Relaxed structures: BaCuAlH6

In BaCuAlH6, every Al atom was replaced by Ga or In. Each began in the structure of BaCuAlH6, and the atoms and the lattice relaxed within its symmetry.

BaCuGaH6 (F-43m), held on the lattice of BaCuAlH6, relaxed in PBEsol (Quantum ESPRESSO) (doubtful):
{"group": "F-43m", "cell": {"a": 7.428}, "sites": [["Ba", "4b", 0, 0, 0.5], ["Cu", "4c", 0.25, 0.25, 0.25], ["Ga", "4d", 0.25, 0.25, 0.75], ["H", "24g", 0.0058, 0.25, 0.25]]}
